Relaxed structures from a DFT study of interstitial H at the C core of the basal 90° Shockley partial in SiC (P63mc)

They can include metastable forms and reference structures, such as a clean host or a free molecule. Learned potentials proposed many of the starting structures, and made any amorphous part.

The defect in the dipole's cell (C448HSi448, charge +1), relaxed in r2SCAN:
897
Lattice="19.5304 -20.1947 -1.4829 17.7455 20.1947 1.5496 0 0 12.3107" pbc="T T T"
C 7.028 -2.925 -0.052
Si 5.329 -2.239 -0.081
C 19.091 -17.972 -0.023
Si 20.889 -17.346 -0.02
C 20.975 -15.452 0
C 15.685 -15.425 -0.009
Si 17.46 -14.801 -0.001
Si 22.768 -14.827 0.007
C 17.498 -12.909 0.016
C 22.811 -12.922 0.028
Si 15.737 -12.275 0.016
Si 21.039 -12.288 0.025
Si 26.383 -12.316 0.047
C 10.429 -10.408 0.023
C 15.738 -10.398 0.031
C 21.053 -10.393 0.04
Si 13.966 -9.779 0.031
Si 19.275 -9.763 0.039
Si 24.619 -9.751 0.049
C 8.652 -7.939 0.01
C 13.949 -7.903 0.045
Si 10.425 -7.345 0.038
Si 15.708 -7.269 0.05
C 31.811 -5.322 0.03
Si 6.946 -4.815 -0.017
Si 28.182 -4.586 0.036
C 33.729 -2.815 0
C 28.173 -2.605 0.003
Si 31.965 -2.157 -0.014
C 26.398 -10.398 0.052
C 19.257 -7.867 0.053
C 24.618 -7.833 0.061
C 29.973 -7.832 0.051
Si 21.028 -7.235 0.06
Si 26.401 -7.184 0.063
C 10.424 -5.495 0.06
C 15.667 -5.392 0.066
C 20.98 -5.342 0.077
C 26.388 -5.259 0.075
Si 12.17 -4.843 0.064
Si 17.414 -4.738 0.074
Si 22.747 -4.697 0.085
C 12.155 -2.98 0.095
C 17.318 -2.847 0.091
C 22.64 -2.8 0.11
Si 10.407 -2.425 0.116
Si 15.532 -2.238 0.093
Si 20.813 -2.191 0.102
Si 26.235 -2.082 0.126
C 15.356 -0.35 0.097
C 20.608 -0.306 0.117
Si 13.559 0.251 0.103
Si 18.797 0.319 0.104
Si 24.06 0.373 0.185
C 10.416 -0.597 0.266
C 25.851 -0.223 0.292
C 29.623 -0.198 1.316
C 8.018 -0.412 1.385
C 2.891 -0.318 1.43
Si 4.707 0.295 1.399
Si 31.411 0.387 1.438
Si 18.237 -17.333 1.518
C 23.644 -15.47 1.545
C 18.322 -15.443 1.535
Si 14.831 -14.774 1.532
Si 20.105 -14.813 1.541
Si 7.771 -7.329 1.542
C 7.786 -5.469 1.53
C 4.426 -2.867 1.468
C 30.996 -2.763 1.535
Si 7.877 -2.312 1.495
Si 2.698 -2.213 1.467
Si 34.663 -2.19 1.534
Si 29.211 -2.058 1.505
C 34.866 -0.294 1.5
Si 36.669 0.332 1.513
C 4.911 2.184 1.453
C 31.583 2.275 1.506
Si 6.747 2.776 1.464
Si 33.358 2.884 1.521
Si 28.165 3.03 1.531
C 6.804 4.682 1.504
C 28.178 4.874 1.543
Si 29.948 5.458 1.543
C 12.204 9.768 1.548
Si 10.429 10.43 1.542
Si 15.774 10.4 1.549
C 15.798 12.304 1.531
C 21.104 12.292 1.539
Si 17.583 12.929 1.53
Si 22.877 12.903 1.541
Si 12.242 12.966 1.529
C 17.64 14.822 1.512
C 22.917 14.784 1.523
Si 14.097 15.479 1.508
Si 19.431 15.452 1.51
C 19.544 17.349 1.483
Si 17.801 17.993 1.481
C 14.855 -12.893 1.551
C 20.149 -12.915 1.56
C 25.482 -12.943 1.581
Si 13.092 -12.267 1.551
Si 18.382 -12.284 1.559
Si 23.708 -12.295 1.572
C 13.089 -10.403 1.566
C 18.39 -10.397 1.574
C 23.724 -10.39 1.584
Si 11.315 -9.798 1.565
Si 16.617 -9.768 1.574
Si 21.943 -9.757 1.582
Si 27.291 -9.753 1.593
C 11.307 -7.937 1.575
C 16.596 -7.881 1.59
C 21.932 -7.853 1.597
C 27.297 -7.823 1.599
Si 13.063 -7.3 1.589
Si 18.36 -7.249 1.595
Si 23.71 -7.214 1.602
Si 29.08 -7.179 1.588
C 13.039 -5.43 1.612
C 18.311 -5.362 1.613
C 23.673 -5.313 1.619
C 29.094 -5.241 1.576
Si 9.544 -4.875 1.591
Si 14.787 -4.781 1.613
Si 20.068 -4.719 1.62
Si 25.45 -4.651 1.624
Si 30.924 -4.667 1.565
C 9.559 -3.023 1.632
C 14.725 -2.905 1.636
C 19.958 -2.825 1.639
Si 12.964 -2.334 1.638
Si 18.152 -2.209 1.637
H 11.818 -0.28 1.597
C 17.958 -0.323 1.648
C 10.338 2.055 1.625
C 15.944 2.189 1.627
C 21.255 2.229 1.632
C 26.432 2.393 1.633
Si 12.24 2.673 1.62
Si 17.705 2.832 1.622
Si 22.988 2.882 1.635
C 12.201 4.612 1.588
C 17.615 4.72 1.599
C 22.923 4.764 1.604
Si 8.611 5.289 1.555
Si 13.998 5.297 1.59
Si 19.379 5.364 1.598
Si 24.662 5.441 1.593
C 8.629 7.218 1.551
C 13.98 7.215 1.571
C 19.339 7.257 1.579
C 24.644 7.309 1.576
C 29.953 7.325 1.56
Si 12.198 7.852 1.563
Si 17.556 7.875 1.573
Si 22.869 7.903 1.577
Si 28.18 7.931 1.563
C 17.55 9.767 1.555
C 22.858 9.774 1.563
Si 21.09 10.404 1.557
Si 26.399 10.393 1.567
C 25.361 -2.749 1.658
Si 23.499 -2.16 1.656
C 12.885 -0.482 1.665
C 23.232 -0.28 1.704
Si 16.147 0.297 1.653
Si 21.432 0.339 1.665
Si 9.755 0.212 1.756
Si 26.627 0.548 1.873
Si 28.83 0.551 2.811
Si 7.231 0.238 2.916
C 6.993 -2.964 3.017
Si 5.297 -2.255 3.013
C 5.458 -0.355 2.969
C 32.23 -0.266 2.989
Si 2.043 0.32 2.985
Si 34.027 0.348 3.033
C 7.598 2.123 3.03
C 2.22 2.211 3.001
C 29.007 2.396 3.046
Si 4.033 2.828 3.003
Si 30.766 2.948 3.05
Si 5.917 5.337 3.046
C 14.972 14.836 3.05
Si 16.775 15.461 3.048
C 16.886 17.36 3.025
C 19.087 -17.972 3.058
Si 20.886 -17.346 3.062
C 20.974 -15.452 3.079
C 15.684 -15.425 3.068
Si 17.459 -14.801 3.076
Si 22.767 -14.826 3.087
C 17.497 -12.91 3.094
C 22.81 -12.921 3.106
Si 15.736 -12.276 3.093
Si 21.039 -12.287 3.103
Si 26.382 -12.314 3.127
C 10.429 -10.408 3.1
C 15.738 -10.399 3.109
C 21.053 -10.393 3.118
C 26.397 -10.397 3.13
Si 13.966 -9.779 3.109
Si 19.274 -9.763 3.117
Si 24.618 -9.75 3.127
C 8.65 -7.938 3.085
C 13.949 -7.903 3.125
C 19.257 -7.867 3.132
C 24.618 -7.833 3.139
C 29.973 -7.831 3.127
Si 10.421 -7.338 3.109
Si 15.707 -7.268 3.133
Si 21.028 -7.235 3.138
Si 26.401 -7.184 3.14
C 10.412 -5.484 3.127
C 31.811 -5.322 3.107
Si 6.931 -4.835 3.055
Si 12.142 -4.808 3.145
Si 28.181 -4.584 3.112
C 33.729 -2.816 3.078
C 28.171 -2.605 3.078
Si 31.965 -2.156 3.061
C 34.197 2.238 3.057
C 9.498 4.633 3.12
C 14.926 4.692 3.133
C 20.278 4.738 3.141
C 25.546 4.839 3.131
C 30.81 4.819 3.076
Si 11.304 5.275 3.12
Si 16.703 5.344 3.132
Si 22.03 5.387 3.138
Si 27.299 5.477 3.091
C 11.304 7.205 3.102
C 16.667 7.243 3.113
C 21.997 7.272 3.119
C 27.295 7.334 3.1
Si 9.526 7.858 3.091
Si 14.878 7.858 3.106
Si 20.219 7.886 3.114
Si 25.52 7.924 3.111
C 9.535 9.782 3.081
C 14.879 9.762 3.089
C 20.208 9.77 3.097
C 25.512 9.783 3.106
Si 13.103 10.407 3.084
Si 18.437 10.402 3.091
Si 23.74 10.398 3.099
C 13.125 12.322 3.069
C 18.457 12.298 3.073
C 23.744 12.273 3.084
Si 14.918 12.938 3.067
Si 20.234 12.922 3.073
C 20.286 14.81 3.054
Si 22.067 15.431 3.053
C 15.664 -5.389 3.155
C 20.979 -5.342 3.156
C 26.387 -5.26 3.153
Si 17.41 -4.736 3.157
Si 22.746 -4.697 3.164
C 12.085 -2.913 3.17
C 17.308 -2.843 3.177
C 22.636 -2.801 3.19
Si 10.307 -2.371 3.212
Si 15.516 -2.232 3.182
Si 20.81 -2.19 3.183
Si 26.232 -2.082 3.199
C 15.306 -0.346 3.208
C 20.597 -0.306 3.2
Si 13.475 0.254 3.242
Si 18.791 0.32 3.188
C 13.225 2.136 3.166
C 18.613 2.211 3.165
C 23.87 2.262 3.179
Si 9.475 2.712 3.152
Si 15.009 2.8 3.155
Si 20.36 2.853 3.165
Si 25.567 2.98 3.164
Si 24.051 0.372 3.255
C 25.843 -0.223 3.361
C 9.741 -0.549 3.534
C 8.21 -0.557 4.247
C 29.616 -0.2 4.384
C 2.869 -0.318 4.534
Si 4.669 0.3 4.518
Si 31.403 0.387 4.507
C 4.895 2.191 4.548
C 17.98 19.889 4.539
Si 18.234 -17.333 4.597
C 23.642 -15.465 4.627
C 18.319 -15.442 4.613
Si 14.831 -14.774 4.609
Si 20.103 -14.812 4.62
C 14.854 -12.894 4.629
C 20.147 -12.914 4.638
Si 13.091 -12.267 4.629
Si 18.381 -12.284 4.636
C 13.087 -10.403 4.643
Si 11.314 -9.796 4.64
C 11.303 -7.934 4.648
Si 7.768 -7.337 4.619
C 7.78 -5.481 4.606
Si 30.923 -4.668 4.642
C 4.415 -2.879 4.558
C 30.993 -2.764 4.611
Si 7.863 -2.39 4.551
Si 2.691 -2.215 4.555
Si 34.659 -2.19 4.613
Si 29.208 -2.061 4.577
C 34.855 -0.294 4.583
Si 36.664 0.332 4.597
C 31.58 2.274 4.581
Si 6.732 2.791 4.564
Si 33.355 2.883 4.596
Si 28.165 3.031 4.598
C 6.798 4.691 4.593
C 28.178 4.874 4.619
Si 8.609 5.294 4.645
Si 29.948 5.458 4.617
C 8.628 7.222 4.633
C 13.988 7.229 4.649
C 29.953 7.324 4.637
Si 12.2 7.853 4.639
Si 17.556 7.875 4.649
Si 28.18 7.931 4.64
C 12.204 9.769 4.624
C 17.549 9.767 4.632
C 22.858 9.774 4.64
Si 10.429 10.431 4.619
Si 15.774 10.4 4.625
Si 21.089 10.401 4.634
Si 26.398 10.393 4.643
C 15.798 12.304 4.608
C 21.1 12.287 4.616
Si 17.582 12.928 4.608
Si 22.872 12.896 4.619
Si 12.241 12.967 4.605
C 17.639 14.822 4.591
C 22.905 14.772 4.601
Si 14.097 15.479 4.585
Si 19.43 15.451 4.589
C 19.542 17.349 4.565
Si 17.798 17.993 4.561
C 25.481 -12.94 4.661
Si 23.707 -12.294 4.651
C 18.39 -10.397 4.652
C 23.724 -10.389 4.662
Si 16.617 -9.768 4.652
Si 21.942 -9.757 4.66
Si 27.291 -9.751 4.671
C 16.597 -7.881 4.669
C 21.933 -7.853 4.674
C 27.297 -7.822 4.676
Si 13.058 -7.293 4.661
Si 18.36 -7.247 4.674
Si 23.71 -7.214 4.68
Si 29.08 -7.179 4.665
C 13.024 -5.418 4.68
C 18.31 -5.36 4.692
C 23.673 -5.313 4.697
C 29.093 -5.242 4.652
Si 9.544 -4.899 4.674
Si 14.762 -4.756 4.689
Si 20.067 -4.718 4.698
Si 25.45 -4.653 4.7
C 9.553 -3.066 4.73
C 14.662 -2.863 4.711
C 19.956 -2.824 4.72
C 25.36 -2.75 4.735
Si 12.871 -2.263 4.726
Si 18.148 -2.205 4.717
Si 23.498 -2.161 4.733
C 17.95 -0.32 4.729
Si 16.135 0.302 4.735
Si 21.431 0.34 4.742
C 10.487 2.099 4.708
C 15.94 2.194 4.701
C 21.257 2.23 4.709
C 26.43 2.396 4.704
Si 12.292 2.758 4.698
Si 17.703 2.834 4.697
Si 22.988 2.884 4.709
C 12.23 4.661 4.666
C 17.615 4.722 4.676
C 22.924 4.765 4.681
Si 14.014 5.32 4.667
Si 19.378 5.365 4.675
Si 24.663 5.44 4.668
C 19.339 7.258 4.656
C 24.645 7.308 4.654
Si 22.869 7.902 4.654
C 12.561 -0.385 4.781
C 23.232 -0.28 4.781
Si 10.671 0.204 4.914
Si 26.618 0.552 4.923
Si 7.459 0.212 5.877
Si 28.816 0.558 5.861
C 5.587 -0.356 5.997
C 19.085 -17.97 6.136
Si 20.883 -17.343 6.14
C 15.681 -15.424 6.147
Si 6.932 -4.848 6.136
C 7 -2.978 6.101
Si 5.32 -2.252 6.082
Si 31.955 -2.158 6.139
C 32.198 -0.265 6.074
Si 2.036 0.322 6.074
Si 34.017 0.351 6.117
C 7.663 2.112 6.072
C 2.216 2.214 6.085
C 34.19 2.238 6.137
C 29.005 2.395 6.117
Si 4.029 2.834 6.087
Si 30.764 2.95 6.121
Si 5.915 5.341 6.129
C 13.125 12.323 6.147
Si 14.918 12.938 6.145
C 14.971 14.837 6.128
C 20.283 14.807 6.134
Si 22.063 15.422 6.135
Si 16.774 15.462 6.126
C 16.883 17.361 6.106
C 20.971 -15.449 6.157
Si 17.458 -14.801 6.154
Si 22.764 -14.823 6.166
C 17.496 -12.909 6.172
C 22.808 -12.919 6.185
Si 15.735 -12.275 6.171
Si 21.038 -12.286 6.181
Si 26.385 -12.314 6.204
C 10.43 -10.408 6.177
C 15.736 -10.398 6.186
C 21.052 -10.392 6.195
C 26.398 -10.397 6.207
Si 13.964 -9.776 6.184
Si 19.274 -9.763 6.194
Si 24.619 -9.75 6.204
C 8.65 -7.942 6.163
C 13.946 -7.899 6.197
C 19.258 -7.867 6.209
C 24.618 -7.833 6.216
C 29.973 -7.83 6.205
Si 10.423 -7.347 6.189
Si 15.703 -7.261 6.206
Si 21.029 -7.234 6.215
Si 26.401 -7.185 6.218
C 10.416 -5.498 6.209
C 15.656 -5.378 6.224
C 20.981 -5.342 6.233
C 26.387 -5.261 6.23
C 31.809 -5.32 6.185
Si 12.145 -4.815 6.225
Si 17.404 -4.732 6.231
Si 22.748 -4.697 6.241
Si 28.18 -4.59 6.188
C 17.294 -2.839 6.249
C 33.722 -2.812 6.157
C 28.167 -2.611 6.153
C 13.244 2.165 6.245
C 18.615 2.214 6.24
Si 9.532 2.694 6.215
Si 15.021 2.811 6.236
Si 20.363 2.854 6.242
Si 25.569 2.981 6.233
C 9.518 4.628 6.193
C 14.935 4.704 6.211
C 20.279 4.739 6.219
C 25.548 4.837 6.21
C 30.808 4.818 6.152
Si 11.315 5.29 6.199
Si 16.709 5.349 6.21
Si 22.031 5.388 6.215
Si 27.302 5.475 6.167
C 11.307 7.214 6.181
C 16.671 7.248 6.192
C 21.998 7.272 6.196
C 27.296 7.332 6.178
Si 9.527 7.862 6.17
Si 14.882 7.866 6.185
Si 20.219 7.886 6.192
Si 25.521 7.923 6.189
C 9.536 9.786 6.159
C 14.881 9.766 6.167
C 20.207 9.769 6.175
C 25.513 9.782 6.183
Si 13.103 10.409 6.161
Si 18.436 10.402 6.168
Si 23.738 10.395 6.177
C 18.455 12.297 6.15
C 23.741 12.267 6.162
Si 20.232 12.919 6.151
C 12.089 -2.931 6.261
C 22.639 -2.8 6.27
Si 10.322 -2.397 6.299
Si 15.495 -2.224 6.252
Si 20.812 -2.19 6.26
Si 26.235 -2.093 6.273
C 15.267 -0.339 6.27
C 20.605 -0.304 6.278
Si 13.427 0.272 6.301
Si 18.796 0.322 6.262
Si 24.045 0.378 6.326
C 23.873 2.264 6.256
C 25.852 -0.225 6.426
C 9.898 -0.564 6.589
C 8.305 -0.55 7.294
C 29.527 -0.195 7.475
C 4.431 -2.872 7.631
Si 7.895 -2.383 7.617
Si 2.705 -2.213 7.629
C 2.914 -0.317 7.596
Si 4.747 0.296 7.562
Si 31.394 0.404 7.598
C 4.922 2.188 7.612
Si 6.767 2.771 7.619
C 19.539 17.347 7.648
Si 17.796 17.993 7.643
C 17.976 19.89 7.623
Si 18.234 -17.331 7.674
C 23.645 -15.468 7.699
C 18.319 -15.441 7.691
Si 14.831 -14.774 7.689
Si 20.102 -14.811 7.698
C 14.854 -12.895 7.707
C 20.147 -12.913 7.716
C 25.482 -12.943 7.735
Si 13.091 -12.267 7.706
Si 18.381 -12.283 7.714
Si 23.708 -12.295 7.727
C 13.088 -10.404 7.719
C 18.389 -10.396 7.729
C 23.725 -10.39 7.739
Si 11.315 -9.8 7.718
Si 16.616 -9.767 7.728
Si 21.943 -9.757 7.738
Si 27.291 -9.751 7.749
C 11.306 -7.94 7.727
C 16.595 -7.879 7.742
Si 7.769 -7.34 7.699
Si 13.06 -7.297 7.738
Si 18.359 -7.247 7.749
Si 29.08 -7.181 7.743
C 7.783 -5.485 7.687
C 29.092 -5.243 7.73
Si 30.92 -4.667 7.72
C 30.984 -2.756 7.69
Si 34.658 -2.189 7.691
Si 29.188 -2.078 7.662
C 34.856 -0.294 7.658
Si 36.662 0.333 7.675
C 31.57 2.28 7.662
Si 33.354 2.886 7.676
Si 28.172 3.025 7.674
C 6.81 4.68 7.662
C 12.237 4.669 7.745
C 28.178 4.867 7.698
Si 8.62 5.288 7.716
Si 14.021 5.327 7.745
Si 24.665 5.439 7.747
Si 29.947 5.456 7.695
C 8.631 7.22 7.708
C 13.991 7.235 7.726
C 19.341 7.259 7.734
C 24.645 7.307 7.731
C 29.952 7.322 7.715
Si 12.202 7.858 7.718
Si 17.558 7.878 7.728
Si 22.869 7.901 7.732
Si 28.18 7.931 7.717
C 12.205 9.773 7.703
C 17.55 9.769 7.711
C 22.858 9.772 7.718
Si 10.429 10.433 7.697
Si 15.775 10.403 7.704
Si 21.088 10.4 7.712
Si 26.398 10.391 7.721
C 15.797 12.306 7.687
C 21.099 12.285 7.694
Si 17.582 12.928 7.686
Si 22.871 12.892 7.697
Si 12.241 12.968 7.684
C 17.639 14.822 7.669
C 22.906 14.766 7.68
Si 19.429 15.45 7.669
Si 14.095 15.48 7.663
C 21.933 -7.853 7.752
C 27.297 -7.822 7.754
Si 23.711 -7.214 7.758
C 13.029 -5.425 7.758
C 18.309 -5.36 7.765
C 23.675 -5.313 7.775
Si 9.549 -4.909 7.753
Si 14.764 -4.756 7.766
Si 20.066 -4.718 7.773
Si 25.453 -4.654 7.78
C 9.567 -3.079 7.814
C 14.67 -2.864 7.79
C 19.955 -2.824 7.793
C 25.369 -2.747 7.815
Si 12.884 -2.263 7.806
Si 18.147 -2.205 7.786
Si 23.504 -2.163 7.812
C 17.952 -0.319 7.793
Si 16.139 0.305 7.792
Si 21.439 0.341 7.82
C 10.512 2.089 7.79
C 15.95 2.198 7.776
C 21.26 2.231 7.787
C 26.438 2.387 7.782
Si 12.309 2.766 7.778
Si 17.709 2.837 7.775
Si 22.991 2.886 7.788
C 17.619 4.725 7.754
C 22.925 4.766 7.759
Si 19.381 5.367 7.753
C 12.601 -0.379 7.872
C 23.253 -0.278 7.862
Si 10.719 0.191 8.021
Si 26.565 0.559 7.967
Si 7.51 0.213 8.96
Si 28.896 0.568 9.03
C 5.624 -0.354 9.07
C 32.209 -0.263 9.142
Si 2.056 0.322 9.136
C 7.684 2.111 9.146
C 19.089 -17.97 9.21
Si 20.888 -17.344 9.212
C 20.974 -15.45 9.233
C 15.683 -15.424 9.225
Si 17.459 -14.8 9.232
Si 22.768 -14.826 9.24
C 17.497 -12.909 9.25
Si 15.736 -12.276 9.249
C 8.65 -7.941 9.243
Si 6.942 -4.837 9.214
C 7.024 -2.961 9.177
C 33.723 -2.813 9.234
C 28.176 -2.619 9.239
Si 5.338 -2.246 9.156
Si 31.957 -2.157 9.217
Si 34.021 0.351 9.188
C 2.224 2.214 9.155
C 34.19 2.239 9.213
C 28.997 2.396 9.209
Si 4.04 2.83 9.152
Si 30.77 2.954 9.212
C 30.805 4.819 9.233
Si 5.92 5.336 9.198
Si 27.303 5.475 9.247
Si 9.528 7.863 9.246
C 9.536 9.786 9.236
C 14.881 9.768 9.246
Si 13.104 10.41 9.24
Si 18.437 10.402 9.247
C 13.125 12.324 9.225
C 18.457 12.298 9.229
C 23.741 12.266 9.24
Si 14.918 12.939 9.223
Si 20.234 12.92 9.229
C 14.971 14.838 9.206
C 20.287 14.808 9.211
Si 22.069 15.426 9.211
Si 16.773 15.461 9.205
C 16.881 17.361 9.184
C 22.81 -12.921 9.261
Si 21.039 -12.287 9.258
Si 26.384 -12.314 9.28
C 10.43 -10.408 9.255
C 15.738 -10.399 9.263
C 21.053 -10.392 9.273
C 26.398 -10.397 9.285
Si 13.966 -9.78 9.261
Si 19.274 -9.763 9.271
Si 24.619 -9.751 9.282
C 13.949 -7.905 9.274
C 19.257 -7.867 9.285
C 24.618 -7.833 9.294
C 29.973 -7.83 9.283
Si 10.425 -7.351 9.268
Si 15.705 -7.264 9.282
Si 21.028 -7.235 9.292
Si 26.401 -7.186 9.296
C 10.422 -5.504 9.288
C 15.662 -5.383 9.299
C 20.981 -5.342 9.309
C 26.388 -5.262 9.309
C 31.809 -5.32 9.262
Si 12.153 -4.823 9.302
Si 17.409 -4.734 9.306
Si 22.748 -4.698 9.318
Si 28.183 -4.595 9.27
C 12.107 -2.941 9.338
C 17.307 -2.842 9.323
C 22.64 -2.801 9.344
Si 15.516 -2.226 9.323
Si 20.813 -2.191 9.334
C 15.318 -0.34 9.333
C 20.607 -0.306 9.35
Si 18.799 0.321 9.332
C 13.264 2.168 9.32
C 18.616 2.213 9.318
C 23.879 2.266 9.334
Si 9.553 2.695 9.288
Si 15.033 2.817 9.313
Si 20.364 2.854 9.321
Si 25.577 2.979 9.333
C 9.525 4.629 9.268
C 14.941 4.708 9.289
C 20.28 4.739 9.297
C 25.551 4.835 9.286
Si 11.319 5.293 9.276
Si 16.712 5.352 9.288
Si 22.032 5.388 9.294
C 11.308 7.217 9.259
C 16.673 7.25 9.27
C 21.998 7.272 9.274
C 27.296 7.332 9.255
Si 14.884 7.868 9.263
Si 20.219 7.886 9.271
Si 25.521 7.922 9.267
C 20.208 9.769 9.254
C 25.513 9.781 9.262
Si 23.739 10.394 9.255
Si 10.344 -2.401 9.376
Si 26.256 -2.099 9.355
Si 13.506 0.275 9.353
Si 24.069 0.387 9.407
C 25.937 -0.217 9.517
C 9.95 -0.562 9.675
C 8.35 -0.536 10.406
C 29.615 -0.201 10.563
Si 4.745 0.297 10.625
C 4.435 -2.868 10.702
Si 7.92 -2.366 10.702
Si 2.707 -2.212 10.7
Si 29.209 -2.071 10.743
C 2.915 -0.316 10.664
C 34.861 -0.293 10.73
Si 36.668 0.333 10.745
Si 31.418 0.392 10.68
C 4.921 2.189 10.68
C 31.579 2.277 10.741
Si 6.761 2.774 10.684
C 6.809 4.682 10.732
C 17.641 14.822 10.746
Si 14.095 15.48 10.741
Si 19.432 15.452 10.745
C 19.545 17.349 10.72
Si 17.801 17.994 10.717
C 17.988 19.89 10.692
Si 18.238 -17.332 10.751
C 23.646 -15.47 10.776
C 18.322 -15.442 10.768
Si 14.832 -14.773 10.767
Si 20.105 -14.812 10.774
C 14.855 -12.893 10.785
C 20.148 -12.914 10.793
C 25.483 -12.944 10.812
Si 13.092 -12.267 10.785
Si 18.382 -12.284 10.792
Si 23.708 -12.296 10.804
C 13.089 -10.403 10.798
C 18.39 -10.397 10.806
C 23.725 -10.39 10.817
Si 11.315 -9.799 10.798
Si 16.617 -9.769 10.805
Si 21.943 -9.757 10.815
Si 27.291 -9.753 10.827
C 11.307 -7.939 10.808
C 16.597 -7.882 10.819
C 21.933 -7.853 10.829
C 27.297 -7.823 10.832
Si 7.769 -7.334 10.778
Si 13.064 -7.305 10.815
Si 18.36 -7.249 10.826
Si 23.711 -7.214 10.835
Si 29.081 -7.181 10.822
C 7.786 -5.475 10.767
C 13.04 -5.438 10.831
C 18.311 -5.362 10.842
C 29.094 -5.243 10.811
Si 9.555 -4.91 10.829
Si 14.776 -4.766 10.842
Si 30.924 -4.669 10.8
C 30.995 -2.763 10.769
Si 34.661 -2.189 10.767
Si 33.357 2.886 10.755
Si 28.164 3.034 10.776
C 12.242 4.671 10.822
C 17.618 4.724 10.833
C 22.926 4.764 10.837
C 28.178 4.875 10.777
Si 8.616 5.294 10.784
Si 14.023 5.327 10.822
Si 19.38 5.366 10.832
Si 24.665 5.439 10.826
Si 29.948 5.459 10.778
C 8.63 7.223 10.782
C 13.992 7.234 10.804
C 19.34 7.258 10.813
C 24.645 7.306 10.808
C 29.953 7.324 10.793
Si 12.202 7.856 10.797
Si 17.557 7.877 10.807
Si 22.87 7.901 10.81
Si 28.18 7.931 10.796
C 12.205 9.771 10.781
C 17.55 9.768 10.79
C 22.858 9.772 10.797
Si 10.429 10.431 10.775
Si 15.774 10.401 10.783
Si 21.089 10.401 10.79
Si 26.398 10.391 10.8
C 15.798 12.305 10.765
C 21.102 12.288 10.772
Si 17.583 12.929 10.764
Si 22.874 12.896 10.774
Si 12.241 12.967 10.761
C 22.913 14.773 10.756
C 23.674 -5.312 10.852
Si 20.068 -4.719 10.851
Si 25.453 -4.652 10.857
C 9.584 -3.083 10.887
C 14.698 -2.876 10.862
C 19.96 -2.826 10.869
C 25.368 -2.745 10.888
Si 12.923 -2.279 10.871
Si 18.156 -2.208 10.863
Si 23.506 -2.164 10.886
C 12.724 -0.39 10.895
C 17.969 -0.322 10.869
C 23.261 -0.28 10.931
Si 16.166 0.301 10.866
Si 21.441 0.34 10.891
C 10.534 2.095 10.864
C 15.948 2.194 10.859
C 21.26 2.229 10.864
C 26.434 2.393 10.873
Si 12.321 2.772 10.853
Si 17.708 2.836 10.855
Si 22.992 2.883 10.871
Si 10.908 0.208 11.021
Si 26.643 0.556 11.131
C 5.591 -0.349 12.142
Si 7.468 0.234 12.076
Si 28.839 0.557 12.072
C 32.231 -0.266 12.223
Si 2.05 0.322 12.206
C 7.657 2.129 12.215
C 2.224 2.213 12.229
Si 4.039 2.828 12.226
Si 34.03 0.349 12.267
C 34.197 2.238 12.29
C 29.011 2.401 12.285
Si 9.51 2.714 12.338
Si 30.769 2.952 12.29
C 9.511 4.637 12.332
C 30.81 4.821 12.31
Si 5.92 5.334 12.274
Si 27.3 5.477 12.327
C 11.307 7.209 12.337
C 16.669 7.245 12.348
C 27.295 7.334 12.333
Si 9.527 7.859 12.323
Si 14.879 7.861 12.343
Si 20.219 7.886 12.349
Si 25.52 7.923 12.345
C 9.536 9.784 12.314
C 14.88 9.763 12.325
C 20.209 9.77 12.332
C 25.513 9.782 12.34
Si 13.103 10.408 12.318
Si 18.438 10.402 12.325
Si 23.739 10.397 12.333
C 13.125 12.323 12.303
C 18.458 12.299 12.306
C 23.743 12.27 12.318
Si 14.918 12.938 12.3
Si 20.235 12.922 12.307
C 14.971 14.837 12.282
C 20.29 14.81 12.288
Si 22.072 15.431 12.287
Si 16.774 15.462 12.281
C 16.884 17.361 12.258
C 13.244 2.135 12.405
C 18.615 2.211 12.397
C 23.872 2.262 12.414
Si 15.02 2.805 12.398
Si 20.363 2.852 12.399
Si 25.569 2.98 12.408
C 14.931 4.696 12.368
C 20.279 4.737 12.375
C 25.547 4.838 12.366
Si 11.31 5.281 12.352
Si 16.706 5.346 12.368
Si 22.031 5.387 12.372
C 21.998 7.272 12.352
C 17.986 19.89 13.765
